Relaxed structures: Hf2V3Fe

Films of Hf2V3Fe with (10-10) faces were cut to different thicknesses. Each has the bulk's composition, and bare surfaces. Indices refer to the conventional cell of the ordered crystal (P63/mmc). The in-plane lattice was held at the bulk's, and all atoms relaxed.

Hf2V3Fe (P63/mmc), relaxed in PBEsol:
{"group": "P6_3/mmc", "cell": {"a": 5.138, "c": 7.913}, "sites": [["Fe", "2a", 0, 0, 0], ["Hf", "4f", "1/3", "2/3", 0.0595], ["V", "6h", 0.1662, 0.3324, 0.75]]}

The (10-10) surface of Hf2V3Fe (P63/mmc), 4.4 Å film, relaxed in r2SCAN:
12
Lattice="5.1919 0 0 0 7.9409 0 0 0 15.9663" pbc="T T F"
Hf 0 0.498 6.568
Hf 0 3.472 6.568
V 2.596 1.985 6.725
V 1.238 5.956 7.343
V 3.954 5.956 7.343
Fe 2.596 0 7.983
Fe 2.596 3.97 7.983
V 1.238 1.985 8.623
V 3.954 1.985 8.623
V 2.596 5.956 9.241
Hf 0 4.469 9.399
Hf 0 7.443 9.399

The (10-10) surface of Hf2V3Fe (P63/mmc), 4.4 Å film, relaxed in PBEsol:
12
Lattice="5.1375 0 0 0 7.913 0 0 0 15.9663" pbc="T T F"
Hf 0 0.503 6.588
Hf 0 3.453 6.588
V 2.569 1.978 6.761
V 1.214 5.935 7.291
V 3.924 5.935 7.291
Fe 2.569 0 7.983
Fe 2.569 3.956 7.983
V 1.214 1.978 8.675
V 3.924 1.978 8.675
V 2.569 5.935 9.205
Hf 0 4.46 9.378
Hf 0 7.41 9.378

The (10-10) surface of Hf2V3Fe (P63/mmc), 8.9 Å film, relaxed in r2SCAN:
24
Lattice="5.1919 0 0 0 7.9409 0 0 0 20.4157" pbc="T T F"
Hf 0 0.497 6.546
Hf 0 3.473 6.546
V 2.596 1.985 6.662
V 1.259 5.956 7.287
V 3.933 5.956 7.287
Fe 2.596 4.007 7.941
Fe 2.596 7.904 7.941
V 1.259 1.985 8.687
V 3.932 1.985 8.687
V 2.596 5.956 9.437
Hf 0 4.452 9.457
Hf 0 7.459 9.457
Hf 2.596 0.482 10.958
V 0 1.985 10.979
Hf 2.596 3.489 10.958
V 1.337 5.956 11.729
V 3.855 5.956 11.729
Fe 0 0.037 12.474
Fe 0 3.934 12.474
V 1.337 1.985 13.129
V 3.855 1.985 13.129
V 0 5.956 13.754
Hf 2.596 4.468 13.87
Hf 2.596 7.443 13.87

The (10-10) surface of Hf2V3Fe (P63/mmc), 8.9 Å film, relaxed in PBEsol:
24
Lattice="5.1375 0 0 0 7.913 0 0 0 20.4157" pbc="T T F"
Hf 0 0.495 6.598
Hf 0 3.462 6.598
V 2.569 1.978 6.675
V 1.239 5.935 7.292
V 3.899 5.935 7.292
Fe 2.569 3.983 7.954
Fe 2.569 7.886 7.954
V 1.249 1.978 8.729
V 3.889 1.978 8.729
V 2.569 5.935 9.444
Hf 0 4.433 9.469
Hf 0 7.436 9.469
Hf 2.569 0.477 10.947
Hf 2.569 3.48 10.947
V 0 1.978 10.972
V 1.32 5.935 11.687
V 3.817 5.935 11.687
Fe 0 0.027 12.462
Fe 0 3.93 12.462
V 1.33 1.978 13.123
V 3.808 1.978 13.123
V 0 5.935 13.741
Hf 2.569 4.451 13.818
Hf 2.569 7.418 13.818

The (10-10) surface of Hf2V3Fe (P63/mmc), 13.3 Å film, relaxed in r2SCAN:
36
Lattice="5.1919 0 0 0 7.9409 0 0 0 24.8651" pbc="T T F"
Hf 0 0.5 6.529
Hf 0 3.471 6.529
V 2.596 1.985 6.663
V 1.257 5.956 7.269
V 3.934 5.956 7.269
Fe 2.596 4.011 7.935
Fe 2.596 7.9 7.935
V 1.266 1.985 8.683
V 3.926 1.985 8.683
Hf 0 4.458 9.434
V 2.596 5.956 9.415
Hf 0 7.454 9.434
Hf 2.596 0.466 10.926
V 0 1.985 10.923
Hf 2.596 3.505 10.926
V 1.298 5.956 11.714
V 3.894 5.956 11.714
Fe 0 0 12.433
Fe 0 3.97 12.433
V 1.298 1.985 13.151
V 3.894 1.985 13.151
Hf 2.596 4.436 13.939
V 0 5.956 13.942
Hf 2.596 7.475 13.939
Hf 0 0.487 15.431
Hf 0 3.483 15.431
V 2.596 1.985 15.451
V 1.266 5.956 16.182
V 3.926 5.956 16.182
Fe 2.596 0.041 16.93
Fe 2.596 3.929 16.93
V 1.257 1.985 17.596
V 3.934 1.985 17.596
V 2.596 5.956 18.202
Hf 0 4.47 18.336
Hf 0 7.441 18.336

The (10-10) surface of Hf2V3Fe (P63/mmc), 13.3 Å film, relaxed in PBEsol:
36
Lattice="5.1375 0 0 0 7.913 0 0 0 24.8651" pbc="T T F"
Hf 0 0.496 6.599
Hf 0 3.461 6.599
V 2.569 1.978 6.691
V 1.239 5.935 7.297
V 3.899 5.935 7.297
Fe 2.569 3.984 7.969
Fe 2.569 7.885 7.969
V 1.255 1.978 8.738
V 3.882 1.978 8.738
V 2.569 5.935 9.439
Hf 0 4.441 9.466
Hf 0 7.429 9.466
Hf 2.569 0.459 10.943
V 0 1.978 10.934
Hf 2.569 3.497 10.943
V 1.286 5.935 11.709
V 3.851 5.935 11.709
Fe 0 0 12.433
Fe 0 3.956 12.433
V 1.286 1.978 13.156
V 3.851 1.978 13.156
Hf 2.569 4.416 13.922
V 0 5.935 13.931
Hf 2.569 7.454 13.922
Hf 0 0.484 15.399
V 2.569 1.978 15.426
Hf 0 3.472 15.399
V 1.255 5.935 16.127
V 3.882 5.935 16.127
Fe 2.569 0.028 16.896
Fe 2.569 3.929 16.896
V 1.239 1.978 17.568
V 3.899 1.978 17.568
V 2.569 5.935 18.174
Hf 0 4.452 18.266
Hf 0 7.417 18.266
